Relaxed point defects in GaIn4As4Sb (I-4)

Each is one defect in a periodic cell, named by the atoms that it adds and removes. Nearby atoms may have rearranged, and its site needn't be the most stable one. Unless it was free, the lattice is the bulk crystal's, which may come from another functional.

One In vacancy (As20Ga5In19Sb5, charge +1), loosely relaxed in r2SCAN:
49
Lattice="0 9.6468 0 -9.6468 0 0 -4.8234 4.8234 15.2703" pbc="T T T"
In -7.606 3.822 0.044
Ga -9.64 0.036 0.073
In -2.01 5.87 0.08
As -8.725 1.855 1.502
As -0.888 7.84 1.505
As -3.008 3.955 1.636
As -6.638 5.735 1.598
Sb -4.798 9.666 1.56
In -1.035 2.827 2.999
Ga -4.865 4.814 3.046
In -8.617 6.785 2.995
In -2.786 8.625 3.194
In -6.848 10.642 3.175
As -5.742 3.01 4.541
As -3.957 6.618 4.557
Sb -9.685 4.834 4.68
As -7.825 8.678 4.714
As -1.745 10.539 4.731
In -3.593 2.346 5.888
Sb -5.724 7.835 6.176
In -7.614 3.796 6.264
In -2.042 5.926 6.315
Ga -9.583 9.664 6.251
As -6.683 5.85 7.716
As -10.825 8.034 7.679
As -8.399 11.328 7.677
As -2.901 3.907 7.853
In -8.757 7.024 9.112
In -10.44 12.343 9.146
Ga -4.816 4.902 9.198
In -3.341 9.011 9.224
In -6.167 10.413 9.215
As -3.932 6.742 10.562
As -5.693 12.703 10.575
Sb -9.599 4.867 10.679
As -7.744 8.812 10.757
As -11.484 10.585 10.805
In -11.678 5.909 12.25
In -5.871 7.572 12.165
Ga -9.609 9.691 12.185
In -13.404 11.83 12.164
In -7.579 13.47 12.303
As -10.519 7.866 13.629
Sb -4.811 9.693 13.702
As -8.729 11.495 13.658
As -6.63 5.728 13.895
As -12.632 13.671 13.879
In -8.633 6.897 15.198
In -10.65 12.469 15.188

One In vacancy (As20Ga5In19Sb5, charge +3), relaxed in r2SCAN:
49
Lattice="0 9.6468 0 -9.6468 0 0 -4.8234 4.8234 15.2703" pbc="T T T"
Ga -9.641 0.025 0.044
In -7.582 3.808 0.107
In -2.018 5.88 0.137
As -8.718 1.823 1.476
As -0.886 7.864 1.5
Sb -4.801 9.669 1.522
As -6.639 5.763 1.601
As -3.022 3.968 1.661
In -1.022 2.799 2.943
Ga -4.886 4.852 3.046
In -8.61 6.831 2.98
In -6.836 0.991 3.138
In -2.806 8.632 3.153
As -5.749 3.019 4.49
Sb -9.7 4.842 4.589
As -3.995 6.678 4.567
As -7.759 8.695 4.725
As -1.748 10.524 4.683
In -3.597 2.338 5.791
In -7.588 3.917 6.147
In -2.06 5.881 6.222
Sb -5.67 7.933 6.24
Ga -9.57 9.684 6.153
As -10.571 7.885 7.545
As -8.643 11.522 7.523
As -6.603 5.859 7.672
As -2.971 3.914 7.775
Ga -4.81 4.885 9.129
In -8.63 6.896 9.08
In -10.589 12.45 9.091
In -12.155 8.524 9.514
In -7.099 10.837 9.509
As -3.941 6.661 10.617
As -5.668 12.716 10.599
Sb -9.605 4.85 10.701
As -7.812 8.714 10.817
As -11.428 10.637 10.823
In -5.817 7.637 12.216
In -13.442 11.717 12.199
In -11.661 5.851 12.325
Ga -9.62 9.676 12.276
In -7.581 13.485 12.346
As -10.543 7.851 13.664
As -8.705 11.488 13.681
Sb -4.807 9.678 13.792
As -6.62 5.756 13.88
As -12.655 13.601 13.859
In -8.621 6.913 15.209
In -10.65 12.463 15.177

One In vacancy (As20Ga5In19Sb5, charge -1, atomic moments summing to 1.1 μB), loosely relaxed in r2SCAN:
49
Lattice="0 9.6468 0 -9.6468 0 0 -4.8234 4.8234 15.2703" pbc="T T T"
Ga -9.637 9.643 0.011
In -7.594 3.823 0.136
In -1.995 5.859 0.104
As -8.723 1.803 1.454
As -0.842 7.839 1.487
As -2.976 3.939 1.633
Sb -4.794 9.658 1.576
As -6.61 5.749 1.656
In -1.004 2.782 3.003
Ga -4.747 4.924 3.144
In -8.521 6.941 3.112
In -2.76 8.53 3.208
In -6.876 10.652 3.219
As -5.725 3.048 4.493
Sb -9.631 4.844 4.605
As -4.087 6.775 4.65
As -1.808 10.535 4.669
As -7.625 8.761 4.879
In -2.113 5.844 6.14
Ga -9.588 9.674 6.092
In -3.893 11.524 6.056
In -7.51 3.97 6.251
Sb -5.137 9.18 7.267
As -10.568 7.837 7.521
As -8.716 11.547 7.526
As -6.46 6.037 7.615
As -3.063 3.843 7.696
In -8.565 6.848 9.007
Ga -4.886 4.832 9.114
In -2.918 8.611 9.106
In -6.827 10.559 9.126
In -10.686 12.421 9.065
As -5.74 12.597 10.519
Sb -9.646 4.836 10.649
As -3.924 6.612 10.585
As -11.52 10.513 10.713
As -7.856 8.728 10.764
In -5.857 7.588 12.116
In -13.457 11.694 12.102
Ga -9.669 9.64 12.196
In -11.671 5.862 12.29
In -7.609 13.408 12.251
As -10.555 7.842 13.675
Sb -4.809 9.634 13.733
As -8.745 11.456 13.656
As -6.643 5.696 13.819
As -12.645 13.566 13.813
In -8.615 6.867 15.217
In -10.655 12.453 15.22

One In vacancy (As20Ga5In19Sb5, charge -3), loosely relaxed in r2SCAN:
49
Lattice="0 9.6468 0 -9.6468 0 0 -4.8234 4.8234 15.2703" pbc="T T T"
Ga -0.005 9.642 0.019
In -7.596 3.818 0.126
In -2.016 5.848 0.106
As -8.731 1.803 1.461
As -0.887 7.834 1.481
As -2.994 3.919 1.629
Sb -4.818 9.645 1.578
As -6.632 5.734 1.669
In -1.018 2.78 3.016
In -8.572 6.963 3.1
Ga -4.761 4.885 3.152
In -2.799 8.531 3.231
In -6.91 10.608 3.244
As -5.733 3.011 4.505
Sb -9.637 4.837 4.612
As -4.125 6.739 4.637
As -1.85 10.555 4.689
As -7.637 8.69 4.873
Ga -9.597 9.642 6.029
In -2.128 5.871 6.122
In -3.906 11.559 6.135
In -7.537 3.909 6.276
Sb -5.021 9.264 7.343
As -10.554 7.841 7.524
As -8.715 11.481 7.529
As -6.464 5.962 7.561
As -3.031 3.891 7.712
In -8.532 6.848 8.948
In -10.658 12.435 9.04
Ga -4.895 4.852 9.098
In -2.897 8.698 9.103
In -6.742 10.592 9.109
As -5.721 12.634 10.549
Sb -9.625 4.856 10.641
As -3.908 6.647 10.572
As -7.83 8.741 10.729
As -11.47 10.546 10.741
In -5.853 7.598 12.094
In -13.442 11.698 12.103
Ga -9.642 9.639 12.183
In -11.684 5.853 12.267
In -7.605 13.427 12.254
As -10.548 7.837 13.659
Sb -4.811 9.64 13.733
As -8.739 11.457 13.656
As -6.639 5.719 13.821
As -12.645 13.564 13.83
In -8.63 6.849 15.218
In -10.664 12.429 15.229

One In vacancy (As20Ga5In19Sb5, charge +2, atomic moments summing to 0.5 μB), loosely relaxed in r2SCAN:
49
Lattice="0 9.6468 0 -9.6468 0 0 -4.8234 4.8234 15.2703" pbc="T T T"
Ga -9.617 0.036 0.033
In -7.592 3.812 0.115
In -2.029 5.87 0.131
As -8.732 1.831 1.493
As -0.869 7.86 1.474
Sb -4.792 9.667 1.543
As -6.613 5.731 1.632
As -3.012 3.951 1.665
In -1.049 2.782 3.003
In -8.596 6.827 2.976
Ga -4.861 4.779 3.105
In -6.824 1.048 3.156
In -2.755 8.643 3.162
As -3.965 6.664 4.544
As -5.644 2.936 4.59
Sb -9.666 4.833 4.593
As -7.739 8.708 4.699
As -1.774 10.527 4.724
In -7.548 3.88 6.128
Ga -9.569 9.661 6.121
In -2.067 5.811 6.207
Sb -5.658 7.907 6.211
In -3.793 11.471 6.225
As -10.581 7.869 7.499
As -8.681 11.532 7.516
As -6.615 5.852 7.671
As -3.019 3.887 7.75
In -10.62 2.873 9.083
Ga -4.789 4.922 9.128
In -8.636 6.945 9.062
In -12.261 8.681 9.33
In -7.075 10.895 9.463
As -3.928 6.748 10.556
As -5.67 12.766 10.61
Sb -9.582 4.891 10.69
As -7.803 8.767 10.787
As -11.436 10.674 10.798
In -5.813 7.656 12.177
Ga -9.635 9.684 12.245
In -13.435 11.748 12.191
In -11.659 5.909 12.271
In -7.586 13.505 12.354
As -10.539 7.87 13.66
As -8.717 11.495 13.67
Sb -4.806 9.692 13.78
As -12.628 13.64 13.838
As -6.603 5.781 13.868
In -8.62 6.903 15.208
In -10.648 12.46 15.201

One In vacancy (As20Ga5In19Sb5, charge -2, atomic moments summing to 0.5 μB), relaxed in r2SCAN:
49
Lattice="0 9.6468 0 -9.6468 0 0 -4.8234 4.8234 15.2703" pbc="T T T"
Ga -9.632 9.641 0.011
In -7.593 3.836 0.135
In -2.002 5.858 0.11
As -8.722 1.814 1.448
As -0.84 7.838 1.484
As -2.994 3.924 1.623
Sb -4.806 9.653 1.58
As -6.606 5.752 1.676
In -1.009 2.786 3
In -8.522 6.968 3.127
Ga -4.735 4.929 3.151
In -2.772 8.521 3.207
In -6.901 10.633 3.231
As -5.735 3.054 4.473
Sb -9.609 4.839 4.614
As -4.123 6.785 4.648
As -1.839 10.545 4.672
As -7.612 8.746 4.905
In -3.904 1.933 6.042
Ga -9.593 9.668 6.045
In -2.139 5.859 6.099
In -7.513 3.946 6.264
Sb -5.034 9.309 7.361
As -10.546 7.824 7.504
As -8.735 11.52 7.527
As -6.455 5.998 7.596
As -3.064 3.874 7.703
In -8.552 6.824 8.977
In -10.697 12.426 9.049
Ga -4.924 4.821 9.107
In -2.881 8.586 9.108
In -6.84 10.58 9.134
As -5.73 12.59 10.549
As -3.925 6.602 10.586
Sb -9.65 4.835 10.657
As -11.501 10.504 10.715
As -7.856 8.714 10.751
In -5.855 7.594 12.107
In -13.445 11.675 12.104
Ga -9.658 9.636 12.19
In -11.683 5.855 12.288
In -7.609 13.411 12.253
As -10.555 7.842 13.671
Sb -4.811 9.632 13.736
As -8.745 11.453 13.661
As -6.631 5.697 13.815
As -12.641 13.554 13.817
In -8.616 6.854 15.202
In -10.661 12.442 15.223

One Ga vacancy (As20Ga4In20Sb5, charge +1), relaxed in r2SCAN:
49
Lattice="0 9.6468 0 -9.6468 0 0 -4.8234 4.8234 15.2703" pbc="T T T"
In -7.621 3.792 0.186
In -2.007 5.934 0.223
As -0.806 8.085 1.183
As -8.739 1.679 1.268
Sb -4.806 9.648 1.512
As -2.987 3.9 1.591
As -6.636 5.782 1.617
In -0.936 2.722 2.886
In -8.72 6.936 2.867
Ga -4.807 4.814 3.037
In -2.68 8.556 3.039
In -6.893 1.072 3.086
As -5.721 3.023 4.485
Sb -9.618 4.841 4.509
As -3.906 6.645 4.45
As -7.835 8.757 4.623
As -1.793 10.537 4.612
In -3.774 2.016 5.994
In -5.851 7.583 5.976
Ga -9.636 9.635 6.084
In -7.605 3.809 6.182
In -2.025 5.818 6.155
As -10.561 7.83 7.543
As -8.75 11.463 7.545
Sb -4.843 9.637 7.617
As -3.016 3.925 7.719
As -6.645 5.743 7.728
In -8.641 6.852 9.103
In -10.674 12.414 9.09
Ga -4.828 4.802 9.189
In -12.445 8.604 9.261
In -6.871 10.649 9.268
As -3.935 6.634 10.634
As -5.759 12.658 10.635
Sb -9.686 4.821 10.738
As -7.85 8.729 10.807
As -11.494 10.563 10.799
In -5.894 7.543 12.22
Ga -9.664 9.644 12.243
In -13.461 11.726 12.218
In -11.745 5.808 12.407
In -7.59 13.491 12.388
As -10.594 7.853 13.665
As -8.708 11.443 13.664
Sb -4.844 9.646 13.769
As -6.515 5.649 13.963
As -12.806 13.639 13.981
In -8.598 6.847 15.141
In -10.697 12.461 15.141

One Ga vacancy (As20Ga4In20Sb5, charge -1), relaxed in r2SCAN:
49
Lattice="0 9.6468 0 -9.6468 0 0 -4.8234 4.8234 15.2703" pbc="T T T"
In -7.645 3.756 0.234
In -1.989 5.902 0.195
As -8.827 1.634 1.246
As -0.893 8.062 1.23
Sb -4.863 9.642 1.528
As -3.011 3.907 1.613
As -6.656 5.793 1.603
In -10.548 2.753 2.891
In -8.735 6.956 2.867
Ga -4.826 4.832 3.045
In -6.949 1.118 3.061
In -2.704 8.564 3.062
As -5.741 3.031 4.487
Sb -9.65 4.861 4.52
As -3.935 6.66 4.473
As -7.856 8.78 4.609
As -1.827 10.562 4.617
In -3.788 2.042 6.006
In -5.878 7.614 5.985
Ga -9.655 9.654 6.075
In -7.618 3.834 6.178
In -2.033 5.844 6.166
As -10.557 7.841 7.537
As -8.732 11.461 7.528
Sb -4.831 9.64 7.621
As -3.001 3.926 7.72
As -6.628 5.741 7.723
In -8.623 6.863 9.087
In -10.647 12.411 9.089
Ga -4.81 4.814 9.199
In -12.433 8.597 9.265
In -6.857 10.667 9.273
As -3.899 6.616 10.64
As -5.717 12.646 10.636
Sb -9.638 4.823 10.704
As -7.821 8.72 10.799
As -11.445 10.525 10.775
In -5.853 7.533 12.231
In -13.353 11.745 12.211
Ga -9.637 9.61 12.256
In -11.698 5.73 12.4
In -7.562 13.483 12.375
As -10.617 7.83 13.681
As -8.695 11.43 13.651
Sb -4.81 9.65 13.751
As -6.561 5.665 13.963
As -12.805 13.603 13.961
In -10.687 12.448 15.1
In -8.622 6.84 15.175

One Ga vacancy (As20Ga4In20Sb5, charge -3), relaxed in r2SCAN:
49
Lattice="0 9.6468 0 -9.6468 0 0 -4.8234 4.8234 15.2703" pbc="T T T"
In -7.657 3.768 0.196
In -1.987 5.887 0.183
As -8.791 1.657 1.298
As -0.862 8.016 1.271
Sb -4.83 9.65 1.513
As -3.008 3.872 1.595
As -6.632 5.783 1.605
In -0.918 2.76 2.88
In -8.736 6.912 2.859
In -6.933 1.096 3.049
Ga -4.817 4.831 3.015
In -2.713 8.571 3.039
As -5.715 3.019 4.484
Sb -9.643 4.841 4.55
As -3.926 6.652 4.481
As -7.843 8.75 4.617
As -1.808 10.553 4.624
In -3.782 2.036 5.997
In -5.877 7.613 5.991
Ga -9.648 9.653 6.07
In -7.603 3.822 6.17
In -2.045 5.841 6.168
As -10.559 7.841 7.539
As -8.735 11.465 7.538
Sb -4.823 9.643 7.632
As -3.012 3.915 7.724
As -6.628 5.735 7.733
In -8.636 6.864 9.093
In -10.665 12.424 9.093
Ga -4.819 4.822 9.203
In -12.44 8.593 9.28
In -6.859 10.691 9.274
As -5.722 12.663 10.648
Sb -9.646 4.818 10.702
As -3.932 6.627 10.659
As -7.832 8.745 10.783
As -11.46 10.537 10.782
In -5.93 7.525 12.236
In -13.38 11.747 12.22
Ga -9.648 9.643 12.256
In -11.717 5.733 12.393
In -7.577 13.554 12.395
As -10.614 7.836 13.672
Sb -4.824 9.637 13.742
As -8.687 11.455 13.668
As -6.478 5.668 13.994
As -12.816 13.6 13.97
In -8.591 6.823 15.08
In -10.708 12.47 15.078

One Ga vacancy (As20Ga4In20Sb5, charge -2, atomic moments summing to 0.6 μB), relaxed in r2SCAN:
49
Lattice="0 9.6468 0 -9.6468 0 0 -4.8234 4.8234 15.2703" pbc="T T T"
In -7.65 3.763 0.218
In -1.992 5.894 0.191
As -8.809 1.648 1.276
As -0.882 8.039 1.25
Sb -4.849 9.644 1.526
As -3.008 3.891 1.609
As -6.645 5.791 1.603
In -10.556 2.76 2.888
In -8.738 6.937 2.861
Ga -4.825 4.835 3.029
In -6.942 1.111 3.057
In -2.713 8.567 3.052
As -5.726 3.027 4.486
Sb -9.644 4.854 4.536
As -3.931 6.655 4.479
As -7.849 8.765 4.611
As -1.816 10.557 4.62
In -3.785 2.04 6.001
In -5.88 7.614 5.985
Ga -9.651 9.653 6.07
In -7.611 3.83 6.174
In -2.039 5.842 6.167
As -10.556 7.841 7.538
As -8.734 11.462 7.533
Sb -4.826 9.639 7.625
As -3.004 3.92 7.724
As -6.626 5.739 7.728
In -8.628 6.864 9.089
In -10.653 12.418 9.092
Ga -4.814 4.818 9.2
In -12.435 8.599 9.269
In -6.859 10.675 9.27
As -3.909 6.622 10.646
As -5.716 12.649 10.637
Sb -9.639 4.821 10.705
As -7.825 8.729 10.794
As -11.448 10.53 10.78
In -5.877 7.537 12.228
In -13.366 11.743 12.212
Ga -9.643 9.622 12.257
In -11.706 5.731 12.395
In -7.568 13.501 12.378
As -10.612 7.829 13.678
As -8.696 11.439 13.662
Sb -4.814 9.646 13.752
As -6.534 5.668 13.964
As -12.818 13.604 13.96
In -8.613 6.834 15.145
In -10.703 12.464 15.092

One Sb vacancy (As20Ga5In20Sb4, charge +1), relaxed in r2SCAN:
49
Lattice="0 9.6468 0 -9.6468 0 0 -4.8234 4.8234 15.2703" pbc="T T T"
In -7.59 3.787 0.075
In -2.057 5.865 0.073
Ga -9.647 9.655 0.07
As -8.747 1.869 1.507
As -0.894 7.786 1.497
Sb -4.816 9.638 1.539
As -2.96 3.954 1.661
As -6.664 5.692 1.658
In -10.576 2.998 3.118
Ga -4.809 4.827 3.053
In -8.689 6.69 3.086
In -2.743 8.7 3.14
In -6.884 10.599 3.135
As -5.815 3.023 4.458
As -3.817 6.63 4.463
As -7.84 8.64 4.694
As -1.798 10.665 4.691
In -3.863 2.071 6.031
In -7.778 3.877 6.046
In -11.487 5.746 6.022
In -5.78 7.571 6.026
Ga -9.652 9.647 6.094
As -10.523 7.786 7.471
As -8.765 11.494 7.475
Sb -4.825 9.644 7.617
As -2.952 3.933 7.657
As -6.691 5.712 7.655
Ga -4.816 4.828 9.09
In -8.618 6.889 9.069
In -10.671 12.41 9.067
In -12.428 8.582 9.198
In -6.859 10.711 9.206
As -3.926 6.624 10.573
As -5.715 12.678 10.57
Sb -9.639 4.822 10.67
As -7.822 8.772 10.75
As -11.459 10.521 10.752
In -5.842 7.607 12.126
In -13.451 11.685 12.113
Ga -9.64 9.645 12.205
In -11.673 5.84 12.298
In -7.603 13.459 12.304
As -10.517 7.832 13.667
Sb -4.823 9.652 13.745
As -8.773 11.467 13.664
As -12.675 13.578 13.846
As -6.62 5.722 13.856
In -8.584 6.859 15.227
In -10.713 12.434 15.212

One Sb vacancy (As20Ga5In20Sb4, charge +3), relaxed in r2SCAN:
49
Lattice="0 9.6468 0 -9.6468 0 0 -4.8234 4.8234 15.2703" pbc="T T T"
In -7.611 3.822 0.02
In -2.02 5.845 0.019
As -8.684 1.806 1.396
As -0.946 7.862 1.391
Sb -4.817 9.647 1.511
As -3.017 3.968 1.607
As -6.603 5.696 1.599
In -1.175 2.503 2.691
In -8.458 7.154 2.674
Ga -4.814 4.832 3.08
In -2.774 8.665 3.132
In -6.858 10.632 3.13
As -5.779 3.018 4.463
As -3.866 6.642 4.472
As -7.826 8.697 4.685
As -1.818 10.6 4.691
In -3.854 2.032 6.021
In -5.808 7.607 6.023
Ga -9.651 9.639 6.071
In -7.331 3.647 6.464
In -2.319 5.982 6.463
As -10.508 7.839 7.545
As -8.778 11.432 7.547
Sb -4.823 9.64 7.647
As -6.622 5.776 7.749
As -3.019 3.849 7.752
In -8.635 6.849 9.131
In -10.652 12.43 9.13
Ga -4.818 4.819 9.208
In -12.425 8.634 9.27
In -6.859 10.654 9.271
As -3.905 6.637 10.6
As -5.74 12.656 10.603
Sb -9.643 4.817 10.717
As -7.838 8.739 10.776
As -11.449 10.545 10.784
In -5.844 7.609 12.107
In -13.445 11.695 12.104
Ga -9.638 9.65 12.209
In -11.683 5.855 12.308
In -7.592 13.459 12.318
As -10.541 7.847 13.643
As -8.733 11.458 13.637
Sb -4.818 9.653 13.703
As -6.634 5.754 13.821
As -12.645 13.556 13.809
In -10.649 12.439 15.139
Ga -4.813 4.834 15.201
In -8.634 6.868 15.158

One Sb vacancy (As20Ga5In20Sb4, charge -1), relaxed in r2SCAN:
49
Lattice="0 9.6468 0 -9.6468 0 0 -4.8234 4.8234 15.2703" pbc="T T T"
In -7.637 3.743 0.127
In -2.017 5.895 0.121
Ga -9.654 9.627 0.216
Sb -4.824 9.64 1.534
As -2.968 3.929 1.607
As -6.691 5.699 1.618
As -8.879 1.952 1.667
As -0.764 7.668 1.676
Ga -4.819 4.827 2.962
In -6.889 1.009 3.147
In -2.744 8.642 3.139
In -1.139 3.205 3.429
In -8.508 6.402 3.484
As -5.73 3.035 4.445
As -3.912 6.629 4.44
As -7.841 8.711 4.692
As -1.816 10.595 4.7
In -7.748 4.241 5.727
In -1.867 5.426 5.693
In -5.802 7.639 6.033
In -3.837 2.053 6.051
Ga -9.64 9.665 6.131
As -10.556 7.66 7.321
As -8.721 11.667 7.321
As -2.958 3.948 7.671
As -6.657 5.754 7.679
Sb -4.815 9.658 7.657
In -8.656 6.897 9.016
In -10.625 12.422 9.01
Ga -4.811 4.835 9.099
In -12.369 8.529 9.138
In -6.915 10.772 9.135
As -3.902 6.623 10.585
As -5.71 12.675 10.566
Sb -9.634 4.83 10.675
As -7.836 8.785 10.71
As -11.429 10.52 10.701
In -5.846 7.604 12.115
In -13.434 11.666 12.103
Ga -9.637 9.644 12.2
In -11.681 5.813 12.322
In -7.589 13.457 12.306
As -10.555 7.834 13.669
Sb -4.824 9.644 13.737
As -8.748 11.466 13.667
As -6.597 5.699 13.886
As -12.698 13.57 13.885
In -8.6 6.848 15.196
In -10.703 12.421 15.212

One Sb vacancy (As20Ga5In20Sb4, charge -3), relaxed in r2SCAN:
49
Lattice="0 9.6468 0 -9.6468 0 0 -4.8234 4.8234 15.2703" pbc="T T T"
In -7.557 3.739 0.137
In -2.08 5.921 0.123
Ga -9.658 9.648 0.138
As -8.826 1.902 1.581
As -3.022 3.934 1.587
As -6.64 5.713 1.622
As -0.811 7.746 1.581
Sb -4.822 9.655 1.592
Ga -4.822 4.817 3.041
In -10.571 3.48 3.225
In -2.712 8.667 3.204
In -6.932 10.623 3.217
In -8.773 6.126 3.261
As -5.905 3.104 4.542
As -3.736 6.542 4.533
As -7.925 8.53 4.61
As -1.735 10.77 4.607
In -8.09 4.328 5.918
In -11.185 5.326 5.887
In -3.847 2.101 5.97
In -5.8 7.554 5.965
Ga -9.643 9.658 6.08
As -10.553 7.721 7.378
As -8.724 11.585 7.388
Sb -4.811 9.644 7.563
As -2.997 3.926 7.711
As -6.622 5.742 7.734
In -8.607 6.942 9.013
In -10.675 12.368 9.009
Ga -4.806 4.837 9.148
In -12.399 8.561 9.135
In -6.878 10.733 9.122
Sb -9.636 4.827 10.612
As -3.9 6.645 10.607
As -5.701 12.648 10.585
As -7.807 8.797 10.746
As -11.464 10.508 10.744
In -5.834 7.631 12.146
Ga -9.638 9.649 12.202
In -13.445 11.663 12.154
In -11.656 5.813 12.285
In -7.606 13.465 12.263
As -10.531 7.815 13.639
As -8.765 11.494 13.638
As -6.617 5.71 13.848
Sb -4.814 9.644 13.808
As -12.663 13.577 13.864
In -8.607 6.847 15.211
In -10.683 12.437 15.242

One Sb vacancy (As20Ga5In20Sb4, charge -2, atomic moments summing to 0.6 μB), relaxed in r2SCAN:
49
Lattice="0 9.6468 0 -9.6468 0 0 -4.8234 4.8234 15.2703" pbc="T T T"
In -7.521 3.753 0.114
In -2.092 5.924 0.104
Ga -9.644 9.656 0.078
As -8.768 1.872 1.518
As -0.85 7.794 1.519
As -3.011 3.955 1.611
As -6.621 5.714 1.635
Sb -4.813 9.65 1.607
In -10.455 3.432 3.088
Ga -4.812 4.827 3.08
In -8.854 6.196 3.098
In -2.696 8.691 3.209
In -6.937 10.592 3.211
As -5.964 3.108 4.545
As -3.676 6.538 4.555
As -7.932 8.481 4.603
As -1.722 10.818 4.599
In -3.869 2.12 5.962
In -8.146 4.184 6.047
In -11.127 5.436 6.031
In -5.788 7.526 5.965
Ga -9.653 9.646 6.062
As -10.554 7.771 7.436
As -8.744 11.512 7.444
Sb -4.824 9.646 7.543
As -2.998 3.923 7.705
As -6.649 5.722 7.716
In -8.602 6.948 9.033
In -10.702 12.347 9.028
Ga -4.815 4.83 9.141
In -12.436 8.581 9.157
In -6.86 10.712 9.15
Sb -9.645 4.819 10.594
As -3.921 6.646 10.601
As -5.709 12.65 10.589
As -7.802 8.794 10.764
As -11.482 10.5 10.767
In -5.834 7.636 12.16
Ga -9.638 9.65 12.207
In -13.454 11.668 12.159
In -11.655 5.823 12.267
In -7.619 13.475 12.259
As -10.503 7.805 13.638
As -8.775 11.5 13.635
As -6.624 5.715 13.843
Sb -4.809 9.648 13.821
As -12.649 13.581 13.845
In -8.591 6.849 15.238
In -10.684 12.448 15.242

One Sb vacancy (As20Ga5In20Sb4, charge -4, atomic moments summing to 0.5 μB), relaxed in r2SCAN:
49
Lattice="0 9.6468 0 -9.6468 0 0 -4.8234 4.8234 15.2703" pbc="T T T"
In -7.564 3.752 0.147
In -2.077 5.894 0.139
Ga -9.658 9.63 0.111
As -8.806 1.86 1.532
As -2.966 3.914 1.642
As -0.816 7.75 1.556
Sb -4.814 9.641 1.581
As -6.699 5.714 1.677
Ga -4.822 4.814 3.031
In -2.719 8.639 3.205
In -6.913 10.636 3.206
In -10.438 3.409 3.296
In -8.885 6.169 3.366
As -5.848 3.081 4.534
As -3.8 6.559 4.531
As -7.926 8.583 4.617
As -1.726 10.713 4.611
In -8.12 4.245 5.814
In -11.15 5.446 5.808
In -3.807 2.099 5.96
In -5.838 7.562 5.965
Ga -9.636 9.667 6.101
As -10.551 7.76 7.421
As -8.729 11.592 7.408
Sb -4.813 9.655 7.564
As -2.976 3.977 7.662
As -6.648 5.703 7.697
In -8.595 6.93 9.005
In -10.691 12.399 8.993
Ga -4.805 4.84 9.115
In -12.401 8.583 9.148
In -6.886 10.734 9.125
Sb -9.637 4.832 10.625
As -3.9 6.646 10.602
As -5.704 12.658 10.58
As -7.805 8.79 10.745
As -11.459 10.532 10.745
In -5.841 7.621 12.142
In -13.449 11.662 12.143
Ga -9.637 9.651 12.201
In -11.662 5.819 12.295
In -7.608 13.458 12.274
As -10.533 7.826 13.648
As -8.766 11.482 13.653
As -6.627 5.715 13.846
Sb -4.818 9.641 13.796
As -12.659 13.559 13.854
In -8.602 6.869 15.237
In -10.699 12.404 15.267

One As vacancy (As19Ga5In20Sb5, charge +1), relaxed in r2SCAN:
49
Lattice="0 9.6468 0 -9.6468 0 0 -4.8234 4.8234 15.2703" pbc="T T T"
In -2.017 5.745 0.049
In -7.578 3.445 0.509
As -0.966 7.788 1.446
Sb -4.945 9.644 1.547
As -3.079 3.894 1.597
As -6.644 5.704 1.632
In -7.068 1.437 2.777
In -8.567 6.981 2.938
Ga -4.837 4.901 3.112
In -2.846 8.696 3.112
In -1.257 2.987 3.23
As -5.722 3.048 4.47
As -3.875 6.695 4.504
As -7.804 8.993 4.475
Sb -9.555 4.949 4.61
As -1.8 10.547 4.688
In -5.865 7.723 5.922
In -3.835 2.052 6.017
Ga -9.569 9.671 6.076
In -7.548 3.823 6.228
In -2.029 5.877 6.218
As -10.477 7.858 7.528
Sb -4.814 9.656 7.639
As -8.719 11.481 7.55
As -2.991 3.917 7.707
As -6.588 5.799 7.684
In -8.571 6.866 9.082
In -10.664 12.422 9.078
Ga -4.801 4.822 9.154
In -12.386 8.617 9.212
In -6.86 10.67 9.267
As -3.884 6.639 10.578
As -5.679 12.625 10.625
Sb -9.65 4.832 10.677
As -7.813 8.731 10.814
As -11.429 10.523 10.777
In -5.772 7.651 12.119
In -13.429 11.543 12.184
In -7.609 13.415 12.25
In -11.68 5.872 12.305
Ga -9.653 9.606 12.255
As -8.706 11.433 13.647
As -10.604 7.822 13.746
As -6.655 5.748 13.77
As -12.608 13.514 13.802
Sb -4.672 9.469 13.942
Ga -5.037 14.049 14.933
In -8.661 6.769 15.183
In -10.634 12.356 15.2

One As vacancy (As19Ga5In20Sb5, charge -1), relaxed in r2SCAN:
49
Lattice="0 9.6468 0 -9.6468 0 0 -4.8234 4.8234 15.2703" pbc="T T T"
In -2.07 5.786 0.082
Ga -0.302 0.204 0.274
In -7.5 3.47 0.576
As -0.962 7.79 1.473
Sb -4.783 9.668 1.53
As -2.968 3.855 1.628
As -6.605 5.763 1.65
In -0.806 2.278 2.38
In -6.893 1.396 2.784
In -8.621 6.874 3.012
Ga -4.772 4.872 3.072
In -2.775 8.623 3.215
Sb -9.694 4.604 4.305
As -5.703 3.076 4.503
As -3.896 6.65 4.546
As -7.801 8.955 4.467
As -1.734 10.615 4.605
In -5.886 7.703 5.944
In -3.752 2.072 5.958
Ga -9.595 9.669 6.044
In -7.67 3.861 6.121
In -1.946 5.759 6.109
As -10.485 7.813 7.474
As -8.724 11.48 7.543
Sb -4.786 9.677 7.594
As -2.977 3.913 7.716
As -6.649 5.771 7.675
Ga -4.818 4.824 9.145
In -8.606 6.868 9.097
In -10.665 12.403 9.101
In -12.4 8.599 9.202
In -6.837 10.677 9.243
As -3.911 6.639 10.594
As -5.684 12.632 10.65
Sb -9.694 4.838 10.712
As -7.825 8.76 10.802
As -11.507 10.554 10.814
In -5.804 7.663 12.165
Ga -9.679 9.644 12.241
In -13.466 11.656 12.347
In -7.621 13.429 12.274
In -11.741 5.818 12.386
As -10.668 7.865 13.701
As -8.767 11.466 13.662
As -6.703 5.753 13.78
Sb -4.693 9.488 14.002
As -12.805 13.685 14.053
In -8.678 6.9 15.127
In -10.7 12.471 15.213
